Relaxed structures: Fm-3m LiF(100) on R-3m MgCN2(11-20)

7 cells of LiF(100) on 2 of MgCN2(11-20), with [01-3] along [2-201]; the film is strained by +0.5% and −4.5% in the plane and +1.7% along its normal. The learned potential PET-MAD placed the film on the substrate, for up to three pairs of terminations. DFT then relaxed up to 6 Å on each side of the interface, with the rest of the substrate held and the rest of the film rigid, and the same atoms of each slab alone.

The interface (24 C, 63 F, 63 Li, 24 Mg and 48 N atoms), relaxed in r2SCAN+rVV10:
222
Lattice="2.9876 5.2188 0 -7.1407 5.2188 0 0 0 50.4" pbc="T T F"
C -4.602 5.218 6.939
C 0.462 5.218 6.939
N -5.638 4.565 6.97
N -0.574 4.565 6.97
N -3.567 5.872 6.967
N 1.497 5.872 6.967
Mg -1.031 2.61 7.224
Mg -3.107 7.829 7.224
Mg -7.133 5.219 8.495
Mg -2.069 5.219 8.495
C -3.567 2.608 8.644
N -2.465 3.123 8.646
C -5.644 7.827 8.644
N -4.542 8.342 8.646
N 0.394 2.094 8.653
N -1.683 7.313 8.653
N -5.739 4.75 10.234
N -0.675 4.75 10.234
C -4.61 5.218 10.236
C 0.454 5.218 10.236
N -3.481 5.687 10.235
N 1.583 5.687 10.235
Mg -1.034 2.611 10.285
Mg -3.11 7.83 10.285
Mg 0 0 11.868
N 0.355 2.156 11.868
C -3.57 2.609 11.868
C 1.494 2.609 11.868
N -2.432 3.062 11.868
Mg -2.077 5.219 11.868
N -1.721 7.375 11.868
N -4.508 8.281 11.868
Mg -1.038 2.609 13.49
N -5.747 4.766 13.49
N -0.683 4.766 13.49
C -4.609 5.219 13.49
C 0.456 5.219 13.49
N -3.47 5.672 13.49
N 1.594 5.672 13.49
Mg -3.115 7.828 13.49
Mg 0 0 15.111
N 0.355 2.156 15.111
C -3.57 2.609 15.111
C 1.494 2.609 15.111
N -2.432 3.062 15.111
Mg -2.077 5.219 15.111
N -1.721 7.375 15.111
N -4.508 8.281 15.111
Mg -1.038 2.609 16.733
N -5.747 4.766 16.733
N -0.683 4.766 16.733
C -4.609 5.219 16.733
C 0.456 5.219 16.733
N -3.47 5.672 16.733
N 1.594 5.672 16.733
Mg -3.115 7.828 16.733
Mg 0 0 18.354
N 0.355 2.156 18.354
C -3.57 2.609 18.354
C 1.494 2.609 18.354
N -2.432 3.062 18.354
Mg -2.077 5.219 18.354
N -1.721 7.375 18.354
N -4.508 8.281 18.354
Mg -1.038 2.611 19.983
N -5.743 4.763 19.979
N -0.682 4.772 19.979
C -4.609 5.22 19.98
C 0.456 5.22 19.979
N -3.474 5.677 19.98
N 1.593 5.667 19.98
Mg -3.115 7.83 19.999
N 0.352 2.143 21.59
C -3.561 2.62 21.607
C 1.486 2.603 21.607
N -2.427 3.08 21.591
Mg -2.062 5.23 21.586
Mg 2.975 5.212 21.586
N -1.708 7.379 21.627
N -4.521 8.282 21.629
N -5.731 4.749 23.195
C -4.608 5.222 23.187
N -3.485 5.696 23.196
Mg -1.037 2.613 23.272
N -0.667 4.74 23.267
C 0.457 5.222 23.273
N 1.58 5.705 23.269
Mg -3.114 7.832 23.318
N 0.521 2.169 24.724
N -2.594 3.059 24.725
Mg -2.18 5.096 24.731
Mg -7.035 5.35 24.733
C -0.678 7.692 24.779
C -5.548 7.974 24.779
N -1.755 7.118 24.872
N -4.471 8.547 24.875
F -2.55 4.953 26.737
F -6.671 5.502 26.741
Li -2.239 6.853 27.018
Li -3.997 8.824 27.034
Li 0.823 2.258 27.053
Li -2.905 2.981 27.057
F 1.22 4.119 27.324
Li -4.614 5.229 27.316
F -0.316 6.34 27.326
F -4.306 7.015 27.308
F -1.929 8.66 27.305
F -1.041 2.62 27.371
Li -0.638 4.475 27.411
Li 1.542 5.984 27.41
Li -4.264 7.106 29.235
Li -1.971 8.57 29.234
F 0.907 2.203 29.305
Li -1.042 2.62 29.31
F -2.99 3.038 29.304
Li 1.283 4.069 29.282
F -0.722 4.502 29.329
F -4.612 5.229 29.295
F 1.626 5.958 29.329
Li -0.381 6.391 29.282
F -2.317 6.702 29.294
F -3.919 8.977 29.288
Li -2.66 4.873 29.446
Li -6.564 5.587 29.445
Li 0.92 2.25 31.333
F -1.042 2.621 31.337
Li -3.004 2.992 31.334
F 1.261 4.107 31.331
Li -0.684 4.486 31.338
Li -4.612 5.23 31.349
Li 1.588 5.975 31.337
F -0.356 6.354 31.332
Li -2.315 6.738 31.329
F -4.269 7.09 31.332
F -1.968 8.589 31.332
Li -3.922 8.941 31.33
F -2.658 4.864 31.356
F -6.567 5.597 31.355
F 0.915 2.249 33.358
Li -1.042 2.622 33.358
F -2.999 2.994 33.358
Li 1.258 4.113 33.358
F -0.699 4.485 33.358
Li -2.656 4.858 33.358
F -4.613 5.231 33.358
Li -6.569 5.604 33.358
F 1.602 5.977 33.358
Li -0.355 6.349 33.358
F -2.312 6.722 33.358
Li -4.269 7.095 33.358
Li -1.968 8.586 33.358
F -3.925 8.959 33.358
Li 0.915 2.249 35.375
F -1.042 2.622 35.375
Li -2.999 2.994 35.375
F 1.258 4.113 35.375
Li -0.699 4.485 35.375
F -2.656 4.858 35.375
Li -4.613 5.231 35.375
F -6.569 5.604 35.375
Li 1.602 5.977 35.375
F -0.355 6.349 35.375
Li -2.312 6.722 35.375
F -4.269 7.095 35.375
F -1.968 8.586 35.375
Li -3.925 8.959 35.375
F 0.915 2.249 37.392
Li -1.042 2.622 37.392
F -2.999 2.994 37.392
Li 1.258 4.113 37.392
F -0.699 4.485 37.392
Li -2.656 4.858 37.392
F -4.613 5.231 37.392
Li -6.569 5.604 37.392
F 1.602 5.977 37.392
Li -0.355 6.349 37.392
F -2.312 6.722 37.392
Li -4.269 7.095 37.392
Li -1.968 8.586 37.392
F -3.925 8.959 37.392
Li 0.915 2.249 39.408
F -1.042 2.622 39.408
Li -2.999 2.994 39.408
F 1.258 4.113 39.408
Li -0.699 4.485 39.408
F -2.656 4.858 39.408
Li -4.613 5.231 39.408
F -6.569 5.604 39.408
Li 1.602 5.977 39.408
F -0.355 6.349 39.408
Li -2.312 6.722 39.408
F -4.269 7.095 39.408
F -1.968 8.586 39.408
Li -3.925 8.959 39.408
F 0.916 2.249 41.429
Li -1.036 2.62 41.436
F -2.998 2.994 41.429
Li 1.264 4.111 41.436
F -0.697 4.485 41.429
Li -2.65 4.857 41.436
F -4.611 5.231 41.429
Li -6.564 5.602 41.436
F 1.603 5.977 41.429
Li -0.349 6.348 41.436
F -2.311 6.722 41.429
Li -4.263 7.093 41.436
Li -1.963 8.584 41.436
F -3.924 8.959 41.429
Li 0.918 2.246 43.399
Li -2.996 2.992 43.399
Li -0.696 4.483 43.399
Li -4.61 5.228 43.399
Li 1.605 5.974 43.399
Li -2.309 6.719 43.399
Li -3.922 8.956 43.399
F -1.04 2.622 43.481
F 1.261 4.113 43.481
F -2.653 4.859 43.481
F -6.567 5.604 43.481
F -0.353 6.35 43.481
F -4.267 7.095 43.481
F -1.966 8.586 43.481

The strained slab of Fm-3m LiF(100) alone (63 F and 63 Li atoms), relaxed in r2SCAN+rVV10:
126
Lattice="2.9876 5.2188 0 -7.1407 5.2188 0 0 0 30.24" pbc="T T F"
F -1.042 2.625 7.027
F 1.258 4.116 7.027
F -2.656 4.862 7.026
F -6.57 5.607 7.027
F -0.355 6.353 7.026
F -4.269 7.098 7.027
F -1.969 8.59 7.026
Li 0.917 2.252 7.087
Li -2.998 2.997 7.086
Li -0.698 4.489 7.086
Li -4.612 5.234 7.086
Li 1.603 5.979 7.086
Li -2.312 6.725 7.087
Li -3.924 8.961 7.087
F 0.915 2.253 9.067
Li -1.043 2.626 9.054
F -2.999 2.998 9.067
Li 1.258 4.117 9.056
F -0.699 4.49 9.067
Li -2.657 4.862 9.056
F -4.613 5.235 9.067
Li -6.57 5.608 9.055
F 1.602 5.981 9.067
Li -0.355 6.353 9.056
F -2.312 6.726 9.067
Li -4.269 7.098 9.058
Li -1.97 8.59 9.056
F -3.925 8.963 9.067
Li 0.913 2.254 11.085
F -1.043 2.626 11.085
Li -3 2.999 11.085
F 1.258 4.117 11.085
Li -0.701 4.49 11.084
F -2.656 4.863 11.085
Li -4.615 5.235 11.086
F -6.57 5.609 11.085
Li 1.6 5.981 11.082
F -0.356 6.354 11.084
Li -2.313 6.726 11.085
F -4.27 7.1 11.085
F -1.969 8.591 11.085
Li -3.927 8.963 11.086
F 0.913 2.254 13.104
Li -1.044 2.627 13.104
F -3.001 3 13.104
Li 1.257 4.118 13.104
F -0.7 4.491 13.104
Li -2.657 4.864 13.104
F -4.614 5.237 13.104
Li -6.571 5.609 13.104
F 1.6 5.982 13.104
Li -0.357 6.355 13.104
F -2.313 6.728 13.104
Li -4.271 7.1 13.104
Li -1.97 8.591 13.104
F -3.927 8.964 13.104
Li 0.913 2.254 15.121
F -1.044 2.627 15.121
Li -3.001 3 15.121
F 1.257 4.118 15.121
Li -0.7 4.491 15.121
F -2.657 4.864 15.121
Li -4.614 5.237 15.121
F -6.571 5.609 15.121
Li 1.6 5.982 15.121
F -0.357 6.355 15.121
Li -2.313 6.728 15.121
F -4.271 7.1 15.121
F -1.97 8.591 15.121
Li -3.927 8.964 15.121
F 0.913 2.254 17.137
Li -1.044 2.627 17.137
F -3.001 3 17.137
Li 1.257 4.118 17.137
F -0.7 4.491 17.137
Li -2.657 4.864 17.137
F -4.614 5.237 17.137
Li -6.571 5.609 17.137
F 1.6 5.982 17.137
Li -0.357 6.355 17.137
F -2.313 6.728 17.137
Li -4.271 7.1 17.137
Li -1.97 8.591 17.137
F -3.927 8.964 17.137
Li 0.913 2.254 19.154
F -1.044 2.627 19.154
Li -3.001 3 19.154
F 1.257 4.118 19.154
Li -0.7 4.491 19.154
F -2.657 4.864 19.154
Li -4.614 5.237 19.154
F -6.571 5.609 19.154
Li 1.6 5.982 19.154
F -0.357 6.355 19.154
Li -2.313 6.728 19.154
F -4.271 7.1 19.154
F -1.97 8.591 19.154
Li -3.927 8.964 19.154
F 0.915 2.254 21.175
Li -1.038 2.626 21.182
F -2.999 3 21.175
Li 1.263 4.117 21.182
F -0.699 4.491 21.175
Li -2.651 4.862 21.182
F -4.613 5.237 21.175
Li -6.565 5.608 21.182
F 1.602 5.982 21.175
Li -0.351 6.353 21.182
F -2.312 6.728 21.175
Li -4.265 7.099 21.182
Li -1.964 8.59 21.182
F -3.925 8.964 21.175
Li 0.916 2.252 23.145
Li -2.998 2.997 23.145
Li -0.697 4.488 23.145
Li -4.611 5.234 23.145
Li 1.603 5.979 23.145
Li -2.311 6.725 23.145
Li -3.924 8.961 23.145
F -1.041 2.627 23.227
F 1.259 4.119 23.227
F -2.655 4.864 23.227
F -6.569 5.61 23.227
F -0.354 6.355 23.227
F -4.268 7.101 23.227
F -1.968 8.592 23.227
